Relaxed structures from a DFT study of an interstitial O2 molecule in amorphous In-Ga-Zn oxide (In:Ga:Zn = 10:1:1)

They can include metastable forms and reference structures, such as a clean host or a free molecule. Learned potentials proposed many of the starting structures, and made any amorphous part.

A periodic cell (Ga6In60O107Zn6, net moment 2 μB), relaxed in r2SCAN:
179
Lattice="13.3122 0 0 0 13.3122 0 0 0 13.3122" pbc="T T T"
In 12.136 8.783 0.249
In 2.228 2.825 0.426
Zn 7.131 5.992 0.48
O 2.924 0.77 0.613
In 9.995 3.689 0.827
O 10.016 8.155 0.795
O 6.431 4.136 0.913
O 9.083 5.593 0.871
Zn 4.779 10.934 0.884
O 1.2 11.721 0.922
In 7.433 12.552 0.872
In 7.999 8.851 1.023
O 5.809 9.27 0.978
O 6.217 0.981 1.094
O 10.996 1.747 1.116
O 3.653 4.208 1.096
Zn 12.94 1.984 1.234
In 2.672 6.163 1.196
O 3.351 8.137 1.212
In 12.399 12.191 1.25
Ga 7.306 2.526 1.369
In 1.918 9.747 1.494
O 11.826 4.668 1.581
O 8.185 10.761 1.653
O 12.501 7.394 1.799
O 12.141 10.254 1.862
In 10.673 6.521 2
O 0.165 0.391 2.198
O 3.448 11.097 2.2
O 1.255 2.875 2.316
O 7.121 7.282 2.266
O 8.849 2.923 2.507
In 5.061 8.006 2.522
In 2.224 12.948 2.528
In 5.291 4.371 2.738
O 8.16 0.013 2.76
O 1.484 5.901 2.928
In 9.969 1.151 2.966
O 4.222 6.186 3.048
O 6.359 2.58 3.122
O 11.081 12.644 3.058
In 13.141 4.161 3.247
O 5.946 11.828 3.151
In 5.898 0.589 3.528
O 1.482 9.073 3.46
O 3.797 0.636 3.607
In 0.134 7.532 3.586
In 8.006 11.351 3.619
Ga 7.86 6.493 3.739
O 9.676 6.354 3.788
In 11.367 10.517 3.783
O 11.815 2.426 3.932
In 2.508 2.393 4.156
O 3.93 3.877 4.236
O 6.915 4.988 4.223
Ga 2.813 5.382 4.205
O 9.436 9.814 4.155
In 4.336 10.978 4.179
In 12.702 0.395 4.259
O 4.875 8.98 4.335
O 1.389 0.711 4.53
O 12.476 5.842 4.467
O 2.353 11.574 4.549
In 7.808 2.957 4.68
O 1.299 4.04 4.837
O 12.294 8.899 4.856
O 9.364 1.355 4.999
O 12.772 11.638 4.965
O 7.441 7.406 5.304
In 0.994 10.11 5.258
O 6.556 1.193 5.499
In 10.648 5.631 5.508
O 7.702 11.521 5.613
O 9.406 3.969 5.834
O 2.671 6.33 5.765
In 8.784 8.865 5.866
In 2.817 13.158 5.857
In 11.061 2.453 5.998
In 4.151 8.022 6.034
O 3.219 1.839 6.244
In 0.558 5.419 6.236
O 4.629 11.79 6.181
O 12.262 0.763 6.319
In 6.745 5.688 6.382
In 8.692 13.281 6.426
O 2.571 9.325 6.54
O 6.886 3.584 6.656
O 11.933 4.364 6.718
O 10.157 7.369 6.655
In 5.214 2.316 6.79
O 0.318 7.378 6.862
In 11.954 8.552 6.995
O 10.275 11.911 7.036
O 5.038 6.483 7.063
In 12.371 12.07 7.076
In 6.487 10.892 7.246
O 0.091 10.168 7.251
Zn 2.227 2.873 7.631
Zn 3.41 5.466 7.596
O 5.089 9.293 7.612
O 9.78 1.659 7.683
O 8.134 9.56 7.666
O 2.127 12.421 7.722
In 3.55 10.858 7.828
In 8.654 3.451 7.929
O 1.191 4.462 7.949
O 4.062 3.723 7.994
O 8.008 5.573 8.094
O 7.578 12.602 8.058
In 1.492 8.457 8.222
O 5.339 1.474 8.709
In 9.756 6.517 8.699
O 11.137 9.453 8.709
In 9.553 10.808 8.657
In 12.451 4.529 8.868
O 11.814 6.631 8.884
O 2.836 6.838 8.855
O 5.206 11.726 9.08
O 12.647 12.821 9.079
Ga 6.236 13.297 9.115
In 11.105 1.063 9.239
O 10.249 4.384 9.175
O 2.26 1.902 9.325
O 12.595 2.501 9.443
O 2.931 9.677 9.441
In 4.525 8.082 9.457
In 1.471 13.226 9.521
O 6.41 7.238 9.718
O 7.787 3.242 9.858
In 4.182 2.771 9.989
In 6.874 5.241 9.993
O 10.198 12.441 10.11
O 0.653 8.088 10.172
O 8.135 10.657 10.263
O 9.521 7.751 10.383
In 11.817 8.183 10.352
O 4.974 4.713 10.571
O 7.101 0.18 10.725
O 0.309 4.818 10.679
In 7.573 8.677 10.658
O 9.988 1.906 10.84
In 1.809 6.296 10.795
In 0.881 2.698 10.875
Ga 9.613 3.792 10.855
O 1.064 11.41 10.897
In 12.232 11.721 10.937
Ga 8.508 12.318 10.965
O 5.565 9.34 11.075
In 4.769 11.257 11.116
O 3.255 7.712 11.349
O 3.673 13.054 11.281
O 0.837 0.666 11.389
Zn 7.398 2.044 11.383
O 8.448 5.215 11.392
In 1.817 9.464 11.39
O 11.902 9.81 11.648
O 2.884 3.254 11.746
O 5.478 2.35 11.825
O 10.83 4.228 12.247
O 11.746 6.97 12.23
In 9.619 6.698 12.334
O 9.364 10.211 12.527
In 1.964 12.6 12.502
In 10.277 0.962 12.637
In 4.842 4.326 12.62
O 7.694 7.745 12.595
O 3.395 10.443 12.576
In 4.695 8.269 12.733
O 8.819 12.815 12.698
O 11.82 12.832 12.685
In 12.755 5.067 12.753
In 4.803 0.684 12.852
O 1.438 5.814 12.897
O 5.755 12.03 12.95
O 0.234 3.013 12.999
O 8.46 2.367 13.118
O 0.883 8.974 13.206
O 5.223 6.328 13.307
O 10.147 10.726 13.288

A periodic cell (Ga6In60O107Zn6, net moment 2 μB), relaxed in HSE06:
179
Lattice="13.3122 0 0 0 13.3122 0 0 0 13.3122" pbc="T T T"
O 10.136 10.74 0.042
In 12.138 8.784 0.253
In 2.226 2.845 0.422
Zn 7.133 5.984 0.482
O 2.911 0.801 0.598
In 9.998 3.681 0.822
O 9.093 5.588 0.848
O 10.004 8.158 0.809
O 6.413 4.13 0.912
Zn 4.793 10.902 0.887
O 1.221 11.733 0.908
In 7.446 12.559 0.857
In 7.984 8.833 1.044
O 5.791 9.224 0.988
O 6.222 0.974 1.088
O 11 1.741 1.111
O 3.631 4.242 1.067
Zn 12.942 1.993 1.249
In 2.624 6.16 1.19
O 3.334 8.107 1.222
In 12.419 12.201 1.262
Ga 7.31 2.524 1.36
In 1.933 9.749 1.486
O 11.819 4.669 1.588
O 8.099 10.742 1.669
O 12.474 7.41 1.81
O 12.129 10.274 1.857
In 10.662 6.514 1.985
O 0.196 0.384 2.213
O 3.451 11.094 2.2
O 1.228 2.896 2.308
O 7.119 7.262 2.279
O 8.856 2.914 2.489
In 5.049 7.983 2.526
In 2.234 12.945 2.509
O 8.197 0.003 2.715
In 5.282 4.36 2.734
O 1.479 5.929 2.933
In 9.968 1.157 2.974
O 4.233 6.171 3.047
O 6.368 2.586 3.097
O 11.106 12.668 3.062
O 5.928 11.877 3.194
In 13.127 4.173 3.252
O 1.443 9.102 3.446
In 5.841 0.623 3.52
O 3.748 0.676 3.555
In 0.12 7.546 3.577
In 7.997 11.39 3.618
Ga 7.862 6.455 3.739
O 9.679 6.328 3.776
In 11.376 10.523 3.778
O 11.806 2.417 3.938
In 2.471 2.393 4.165
O 3.891 3.867 4.188
O 6.91 4.966 4.243
Ga 2.808 5.389 4.195
O 9.444 9.868 4.19
In 4.332 10.983 4.182
In 12.704 0.392 4.263
O 4.845 8.98 4.322
O 12.477 5.854 4.472
O 2.361 11.597 4.549
O 1.365 0.733 4.595
In 7.773 2.938 4.705
O 1.284 4.057 4.822
O 12.291 8.901 4.852
O 9.327 1.345 5.011
O 12.77 11.633 4.963
O 7.481 7.375 5.305
In 1.004 10.129 5.25
O 6.458 1.271 5.457
In 10.647 5.612 5.5
O 7.696 11.614 5.593
O 9.4 3.957 5.834
O 2.67 6.332 5.757
In 8.823 8.824 5.848
In 2.802 13.164 5.877
In 11.045 2.449 5.989
In 4.154 8.039 6.038
O 3.223 1.837 6.248
In 0.556 5.423 6.23
O 4.618 11.787 6.183
O 12.209 0.74 6.306
In 6.768 5.683 6.398
O 2.573 9.329 6.542
In 8.766 13.256 6.467
O 6.893 3.589 6.699
O 11.926 4.355 6.702
O 10.188 7.349 6.653
In 5.201 2.333 6.815
O 0.316 7.366 6.899
O 5.052 6.488 7.013
In 11.975 8.553 6.973
O 10.289 11.882 7.078
In 12.368 12.064 7.072
O 0.091 10.176 7.228
In 6.501 10.917 7.205
Zn 2.226 2.87 7.645
Zn 3.429 5.483 7.583
O 5.105 9.314 7.605
O 8.153 9.598 7.595
O 9.794 1.654 7.696
O 2.153 12.422 7.743
In 3.57 10.86 7.84
In 8.665 3.446 7.941
O 1.17 4.455 7.927
O 4.048 3.73 8.003
O 7.543 12.622 8.034
O 8.03 5.575 8.106
In 1.508 8.453 8.22
O 5.337 1.485 8.725
In 9.78 6.497 8.712
O 11.151 9.408 8.691
In 9.576 10.751 8.671
In 12.46 4.512 8.854
O 11.818 6.595 8.929
O 2.851 6.848 8.853
O 5.192 11.732 9.113
O 12.65 12.809 9.077
Ga 6.22 13.295 9.117
In 11.126 1.063 9.247
O 10.263 4.36 9.167
O 2.268 1.894 9.337
O 12.615 2.496 9.435
O 2.931 9.669 9.433
In 4.525 8.091 9.468
In 1.453 13.23 9.511
O 6.404 7.236 9.715
O 7.827 3.247 9.88
In 4.184 2.778 9.996
In 6.908 5.251 10.004
O 10.216 12.42 10.103
O 0.658 8.104 10.168
O 8.166 10.635 10.26
O 9.514 7.754 10.364
In 11.824 8.173 10.353
O 5.034 4.676 10.576
O 7.12 0.174 10.705
O 0.322 4.816 10.668
In 7.564 8.667 10.663
In 1.784 6.315 10.794
O 10.035 1.891 10.851
In 0.892 2.705 10.87
Ga 9.631 3.778 10.854
O 1.063 11.415 10.919
Ga 8.522 12.315 10.939
In 12.234 11.714 10.952
O 5.566 9.328 11.073
In 4.772 11.242 11.14
O 3.242 7.7 11.343
O 3.663 13.013 11.337
O 0.826 0.676 11.364
Zn 7.379 2.038 11.383
O 8.493 5.234 11.369
In 1.822 9.47 11.393
O 11.889 9.801 11.643
O 2.883 3.273 11.738
O 5.457 2.329 11.838
O 11.732 6.97 12.236
O 10.844 4.197 12.254
In 9.616 6.724 12.331
In 1.929 12.648 12.499
In 10.281 0.949 12.645
In 4.844 4.329 12.615
O 7.72 7.771 12.593
O 9.403 10.249 12.561
O 3.438 10.352 12.583
In 12.744 5.052 12.732
In 4.668 8.263 12.732
O 8.819 12.813 12.677
O 11.829 12.82 12.698
In 4.794 0.673 12.872
O 1.397 5.841 12.893
O 0.25 3.013 12.992
O 5.754 12.027 12.964
O 8.461 2.367 13.109
O 0.876 9.006 13.209
O 5.254 6.33 13.254

A periodic cell (Ga6In60O107Zn6, charge -1, net moment 1 μB), relaxed in r2SCAN:
179
Lattice="13.3122 0 0 0 13.3122 0 0 0 13.3122" pbc="T T T"
In 12.062 8.838 0.225
In 2.236 2.787 0.407
Zn 7.112 5.981 0.464
O 2.924 0.741 0.605
O 9.996 8.161 0.715
In 10.017 3.654 0.802
O 9.103 5.559 0.822
In 7.532 12.555 0.803
O 6.451 4.102 0.857
O 1.153 11.706 0.911
O 6.256 0.937 1.026
In 8.014 8.84 1.006
O 5.834 9.236 1.004
O 11.007 1.714 1.104
O 3.673 4.151 1.076
Zn 5.021 11.008 1.14
Zn 12.948 1.98 1.227
In 2.725 6.131 1.175
O 3.36 8.117 1.195
In 12.361 12.198 1.239
Ga 7.316 2.489 1.328
In 1.964 9.745 1.398
O 11.862 4.645 1.536
O 8.27 10.756 1.576
O 12.488 7.419 1.749
O 11.93 10.292 1.795
In 10.697 6.502 1.907
O 3.429 11.122 2.146
O 0.163 0.383 2.192
O 7.148 7.183 2.236
O 1.259 2.868 2.296
O 8.851 2.902 2.464
In 2.207 12.929 2.513
In 5.086 7.992 2.564
In 5.288 4.304 2.698
O 8.143 13.293 2.732
O 1.508 5.917 2.908
In 9.947 1.13 2.953
O 4.25 6.132 2.993
O 5.881 11.783 3.032
O 6.357 2.514 3.05
O 11.086 12.667 3.084
In 13.151 4.161 3.232
O 1.281 9.204 3.327
In 5.894 0.533 3.501
In 0.131 7.534 3.531
O 3.785 0.621 3.592
In 8.007 11.273 3.575
O 9.735 6.184 3.674
Ga 7.919 6.318 3.66
In 11.388 10.512 3.788
O 11.821 2.439 3.914
O 6.677 9.382 3.871
In 2.508 2.382 4.145
In 4.278 10.906 4.14
In 12.697 0.398 4.248
O 3.933 3.859 4.225
O 6.89 4.879 4.165
Ga 2.836 5.382 4.187
O 4.097 8.847 4.162
O 9.488 9.834 4.229
O 1.375 0.722 4.544
O 12.5 5.849 4.452
O 2.332 11.586 4.529
In 7.776 2.902 4.666
O 1.303 4.031 4.813
O 12.303 8.878 4.854
O 9.351 1.369 4.984
O 12.789 11.637 4.954
O 6.527 9.197 5.183
In 1.006 10.094 5.233
O 7.765 7.066 5.341
O 6.479 1.217 5.442
In 10.647 5.622 5.475
O 7.679 11.755 5.519
O 9.398 3.961 5.831
O 2.657 6.295 5.766
In 2.821 13.142 5.835
In 8.787 8.777 5.852
In 11.061 2.469 5.966
In 4.133 8.032 6.042
O 4.644 11.73 6.125
O 3.215 1.818 6.245
In 0.573 5.421 6.214
O 12.232 0.76 6.307
In 6.754 5.592 6.383
In 8.787 13.266 6.449
O 2.553 9.338 6.573
O 6.901 3.521 6.673
O 11.942 4.362 6.696
O 10.218 7.337 6.668
In 5.209 2.271 6.796
O 0.315 7.358 6.9
O 5.054 6.458 6.984
In 11.97 8.558 6.977
O 10.311 11.866 7.036
In 6.526 10.891 7.099
In 12.393 12.062 7.059
O 0.095 10.17 7.235
Zn 2.233 2.859 7.622
Zn 3.429 5.45 7.577
O 5.098 9.284 7.621
O 8.153 9.582 7.62
O 9.796 1.624 7.668
O 2.175 12.414 7.72
In 3.593 10.852 7.844
In 8.668 3.41 7.925
O 1.204 4.446 7.925
O 4.084 3.7 7.985
O 8.012 5.522 8.116
O 7.618 12.538 8.066
In 1.491 8.459 8.227
O 5.394 1.42 8.716
In 9.783 6.455 8.676
O 11.162 9.423 8.711
In 9.567 10.765 8.652
In 12.477 4.507 8.85
O 2.852 6.827 8.839
O 11.826 6.577 8.931
O 5.219 11.695 9.116
O 12.674 12.806 9.058
Ga 6.285 13.228 9.138
In 11.146 1.042 9.21
O 10.27 4.322 9.153
O 2.288 1.877 9.309
O 12.634 2.48 9.417
O 2.93 9.667 9.443
In 4.527 8.08 9.467
In 1.481 13.198 9.515
O 6.403 7.205 9.701
O 7.811 3.191 9.858
In 4.208 2.721 9.974
In 6.892 5.208 9.986
O 10.232 12.422 10.059
O 0.636 8.08 10.171
O 9.508 7.692 10.347
In 11.796 8.163 10.361
O 8.285 10.552 10.368
O 4.999 4.664 10.547
O 0.338 4.794 10.666
In 7.571 8.628 10.653
O 7.173 0.1 10.755
O 10.023 1.861 10.812
Ga 9.63 3.742 10.837
In 1.818 6.285 10.787
In 0.911 2.679 10.859
O 1.014 11.38 10.881
In 12.193 11.674 10.923
Ga 8.591 12.243 10.984
O 5.574 9.312 11.086
In 4.766 11.22 11.16
O 3.262 7.692 11.339
O 3.67 13.014 11.289
O 0.887 0.655 11.377
Zn 7.403 1.993 11.363
O 8.465 5.167 11.376
In 1.815 9.446 11.367
O 2.908 3.232 11.734
O 11.667 9.813 11.659
O 5.485 2.292 11.798
O 10.855 4.163 12.223
O 11.74 6.935 12.22
In 9.614 6.673 12.297
In 1.951 12.55 12.498
In 10.316 0.926 12.61
In 4.85 4.291 12.593
O 7.686 7.714 12.586
O 3.344 10.404 12.558
In 12.773 5.048 12.732
O 9.013 12.618 12.715
O 11.881 12.837 12.651
In 4.801 0.635 12.849
In 4.674 8.287 12.756
O 1.462 5.794 12.89
O 0.249 2.988 12.976
O 5.782 11.982 12.965
O 8.485 2.275 13.086
O 0.812 9.007 13.157
O 5.192 6.305 13.274

A periodic cell (Ga6In60O107Zn6, charge -1, net moment 1 μB), relaxed in HSE06:
179
Lattice="13.3122 0 0 0 13.3122 0 0 0 13.3122" pbc="T T T"
In 12.059 8.845 0.228
In 2.233 2.815 0.404
Zn 7.117 5.983 0.475
O 2.91 0.776 0.593
O 9.992 8.168 0.73
In 10.022 3.649 0.798
O 9.117 5.556 0.797
In 7.549 12.569 0.793
O 6.436 4.1 0.867
O 1.175 11.72 0.883
O 6.26 0.933 1.032
In 8.008 8.831 1.014
O 5.822 9.201 1.017
O 11.017 1.708 1.101
O 3.655 4.188 1.051
In 2.68 6.131 1.172
O 3.344 8.089 1.202
Zn 5.074 10.993 1.193
Zn 12.955 1.988 1.257
Ga 7.319 2.489 1.323
In 12.387 12.216 1.254
In 1.978 9.745 1.383
O 11.86 4.648 1.538
O 8.202 10.747 1.583
O 12.463 7.443 1.762
O 11.928 10.317 1.785
In 10.693 6.498 1.892
O 3.433 11.113 2.142
O 0.214 0.37 2.226
O 7.156 7.173 2.247
O 1.234 2.888 2.292
O 8.859 2.892 2.444
In 2.235 12.921 2.465
In 5.074 7.971 2.561
In 5.284 4.302 2.702
O 8.171 13.284 2.705
O 1.503 5.943 2.91
In 9.946 1.134 2.96
O 6.362 2.518 3.041
O 4.257 6.125 2.994
O 5.856 11.815 3.07
O 11.112 12.694 3.073
In 13.135 4.175 3.242
O 1.281 9.219 3.32
In 5.842 0.561 3.497
O 3.73 0.653 3.547
In 0.128 7.55 3.521
In 8.003 11.3 3.574
O 9.745 6.159 3.658
Ga 7.93 6.297 3.661
In 11.394 10.515 3.773
O 11.815 2.436 3.918
O 6.704 9.381 3.884
In 2.473 2.383 4.158
O 3.894 3.851 4.174
O 6.895 4.868 4.175
Ga 2.827 5.387 4.178
O 4.139 8.862 4.166
In 4.252 10.918 4.152
In 12.703 0.398 4.259
O 9.498 9.875 4.252
O 12.504 5.864 4.456
O 2.321 11.63 4.518
O 1.331 0.789 4.687
In 7.752 2.889 4.684
O 1.294 4.056 4.797
O 12.311 8.885 4.842
O 12.773 11.635 4.945
O 9.319 1.364 4.99
O 6.55 9.206 5.167
In 1.009 10.12 5.22
O 7.807 7.051 5.338
O 6.414 1.26 5.416
In 10.647 5.613 5.468
O 7.68 11.797 5.502
O 9.394 3.956 5.832
O 2.655 6.298 5.758
In 8.815 8.76 5.839
In 2.797 13.155 5.864
In 11.039 2.466 5.956
In 4.127 8.046 6.043
O 4.628 11.726 6.13
In 0.571 5.424 6.211
O 12.153 0.732 6.294
O 3.248 1.817 6.253
In 6.787 5.596 6.387
In 8.813 13.251 6.474
O 2.549 9.346 6.565
O 6.907 3.525 6.697
O 11.934 4.353 6.677
O 10.246 7.327 6.665
In 5.215 2.276 6.832
O 5.072 6.46 6.914
O 0.311 7.347 6.931
In 11.989 8.562 6.952
In 12.363 12.053 7.048
In 6.539 10.896 7.055
O 10.296 11.847 7.073
O 0.086 10.184 7.203
Zn 2.246 2.857 7.634
Zn 3.461 5.464 7.559
O 5.104 9.3 7.615
O 8.171 9.604 7.571
O 9.789 1.617 7.679
O 2.199 12.411 7.742
In 8.674 3.407 7.935
O 1.181 4.431 7.903
In 3.61 10.852 7.863
O 4.081 3.707 8.003
O 7.554 12.548 8.031
O 8.03 5.522 8.125
In 1.511 8.444 8.22
O 5.394 1.428 8.744
In 9.802 6.439 8.684
O 11.178 9.384 8.694
In 9.587 10.709 8.667
In 12.483 4.486 8.834
O 2.87 6.83 8.83
O 11.826 6.538 8.97
O 12.662 12.797 9.045
O 10.28 4.3 9.143
Ga 6.258 13.214 9.149
In 11.152 1.041 9.21
O 5.175 11.705 9.177
O 2.293 1.868 9.319
O 12.643 2.471 9.411
O 2.919 9.647 9.43
In 4.523 8.085 9.484
In 1.446 13.206 9.491
O 6.395 7.204 9.697
O 7.844 3.195 9.877
In 4.209 2.728 9.989
In 6.923 5.219 9.998
O 10.247 12.393 10.06
O 0.643 8.083 10.164
O 9.502 7.698 10.327
In 11.806 8.146 10.358
O 8.291 10.538 10.355
O 5.057 4.63 10.56
O 7.191 0.088 10.738
O 0.349 4.787 10.655
In 7.562 8.62 10.653
O 10.057 1.841 10.82
Ga 9.648 3.728 10.832
In 1.796 6.295 10.786
In 0.918 2.685 10.854
O 1.012 11.387 10.891
In 12.193 11.669 10.937
Ga 8.603 12.232 10.97
O 5.574 9.299 11.089
In 4.768 11.204 11.209
O 0.86 0.662 11.343
O 8.511 5.185 11.35
O 3.252 7.668 11.331
Zn 7.386 1.983 11.359
In 1.81 9.448 11.365
O 3.664 12.978 11.363
O 11.686 9.798 11.646
O 2.906 3.247 11.725
O 5.468 2.275 11.82
O 10.87 4.122 12.228
O 11.726 6.928 12.223
In 9.611 6.699 12.29
In 1.912 12.601 12.481
In 10.323 0.919 12.617
In 4.858 4.301 12.595
O 7.717 7.74 12.58
O 3.374 10.303 12.557
In 12.761 5.029 12.714
O 9.014 12.62 12.702
O 11.881 12.821 12.667
In 4.641 8.289 12.757
In 4.795 0.629 12.876
O 1.425 5.807 12.887
O 0.264 2.981 12.973
O 5.783 11.98 12.996
O 8.486 2.273 13.081
O 5.228 6.315 13.231
O 0.805 9.03 13.159

A periodic cell (Ga6In60O107Zn6, charge -2), relaxed in r2SCAN:
179
Lattice="13.3122 0 0 0 13.3122 0 0 0 13.3122" pbc="T T T"
In 12.065 8.856 0.212
In 2.221 2.745 0.406
Zn 7.156 5.93 0.425
O 2.976 0.696 0.567
O 9.991 8.174 0.655
In 9.995 3.648 0.75
O 6.41 4.084 0.849
O 9.081 5.579 0.796
Zn 4.794 10.888 0.753
O 5.815 9.234 0.897
O 1.237 11.659 0.925
In 7.425 12.534 0.926
O 3.635 4.164 1.029
In 8.025 8.863 0.985
O 6.201 0.941 1.066
O 11.01 1.733 1.059
In 2.679 6.127 1.118
O 3.387 8.089 1.051
Zn 12.949 1.897 1.234
Ga 7.304 2.492 1.306
In 1.969 9.678 1.429
In 12.455 12.152 1.354
O 11.804 4.682 1.512
O 8.153 10.754 1.615
O 12.462 7.404 1.706
In 10.637 6.542 1.914
O 12.032 10.236 1.885
O 3.533 10.995 2.147
O 7.102 7.242 2.194
O 0.302 0.349 2.301
O 1.22 2.85 2.282
O 8.84 2.897 2.446
In 5.048 7.966 2.432
In 2.309 12.818 2.442
In 5.247 4.324 2.68
O 1.436 5.896 2.818
O 8.169 13.25 2.839
In 9.943 1.13 2.931
O 4.171 6.148 2.94
O 6.336 2.556 3.034
O 11.134 12.702 3.016
O 5.933 11.877 3.135
In 13.093 4.176 3.175
O 1.49 9.058 3.383
In 5.813 0.604 3.491
In 0.103 7.549 3.484
O 3.668 0.659 3.577
O 9.636 6.236 3.669
Ga 7.826 6.431 3.673
In 7.998 11.225 3.664
O 9.335 9.479 3.787
In 11.18 10.511 3.818
O 11.825 2.457 3.889
O 3.837 3.844 4.137
O 6.846 4.935 4.137
Ga 2.742 5.356 4.115
In 2.39 2.364 4.165
O 4.646 8.865 4.227
In 4.396 10.912 4.167
In 12.683 0.364 4.286
O 12.445 5.876 4.403
O 2.34 11.628 4.424
In 7.757 2.946 4.636
O 1.236 4.079 4.769
O 12.33 8.921 4.755
O 1.21 0.888 4.97
O 9.333 1.45 4.971
O 12.717 11.623 4.998
In 0.959 10.148 5.154
O 7.443 7.264 5.271
O 7.069 10.32 5.282
O 9.738 11.674 5.331
O 6.446 1.249 5.396
In 10.614 5.698 5.438
O 2.582 6.326 5.666
O 9.376 4.049 5.786
In 8.611 8.901 5.753
In 2.812 13.157 5.83
In 11.055 2.571 5.92
In 4.025 7.957 5.97
O 4.564 11.774 6.13
O 11.887 0.665 6.243
O 3.274 1.838 6.226
In 0.521 5.459 6.19
O 10.084 10.525 6.23
In 6.686 5.665 6.361
O 2.497 9.338 6.468
In 9.156 0.093 6.559
O 6.882 3.588 6.625
O 10.125 7.403 6.59
O 11.92 4.421 6.689
In 5.234 2.291 6.781
In 11.884 8.646 6.84
O 0.225 7.395 6.856
O 4.937 6.417 7
In 12.358 12.062 7.144
O 0.08 10.18 7.222
In 6.438 10.717 7.195
Zn 2.244 2.839 7.582
Zn 3.333 5.408 7.614
O 4.967 9.195 7.569
O 7.57 12.519 7.648
O 9.817 1.835 7.69
O 2.175 12.421 7.72
In 3.524 10.829 7.768
In 8.641 3.541 7.89
O 1.225 4.453 7.863
O 8.013 9.381 7.85
O 4.09 3.689 8
O 10.41 12.455 7.979
O 7.967 5.628 8.08
In 1.394 8.511 8.179
In 9.522 10.657 8.535
In 9.777 6.553 8.599
O 5.427 1.381 8.667
O 11.161 9.407 8.664
O 2.757 6.849 8.803
In 12.435 4.517 8.85
O 11.825 6.596 8.923
Ga 6.417 13.216 8.944
O 5.338 11.662 8.986
O 10.225 4.436 9.144
O 12.788 12.83 9.108
In 11.093 0.985 9.232
O 2.276 1.9 9.292
O 12.576 2.486 9.429
In 4.468 8.064 9.388
O 2.898 9.687 9.401
In 1.548 13.206 9.533
O 7.749 3.258 9.79
O 6.317 7.202 9.757
In 4.229 2.677 9.948
In 6.844 5.222 9.973
O 0.638 8.122 10.167
O 9.504 7.723 10.311
In 11.799 8.199 10.338
O 8.421 10.617 10.357
O 7.344 0.11 10.53
O 4.943 4.652 10.536
In 7.587 8.685 10.495
O 0.343 4.786 10.632
O 10.425 12.719 10.625
In 1.784 6.322 10.741
O 9.96 1.98 10.835
Ga 9.61 3.829 10.819
In 0.888 2.67 10.852
O 1.077 11.371 10.911
O 5.585 9.376 10.978
In 4.794 11.28 11.022
In 12.294 11.751 11.032
Ga 8.673 12.254 11.086
O 3.689 13.061 11.159
Zn 7.516 1.975 11.281
O 3.29 7.718 11.308
O 0.922 0.652 11.403
O 8.398 5.199 11.396
In 1.86 9.447 11.376
O 5.567 2.269 11.731
O 11.711 9.851 11.655
O 2.939 3.13 11.752
O 10.83 4.282 12.198
O 11.74 6.98 12.183
In 9.596 6.718 12.259
In 10.377 0.847 12.543
O 7.663 7.822 12.501
O 3.377 10.552 12.509
In 2.013 12.532 12.483
In 4.851 4.231 12.569
In 4.872 8.165 12.607
In 12.75 5.072 12.714
In 4.828 0.657 12.778
O 1.435 5.825 12.822
O 8.9 12.701 12.837
O 12.035 12.871 12.817
O 5.791 12.029 12.856
O 0.235 2.991 12.978
O 8.457 2.313 13.083
O 5.275 6.243 13.216
O 0.839 9.003 13.156
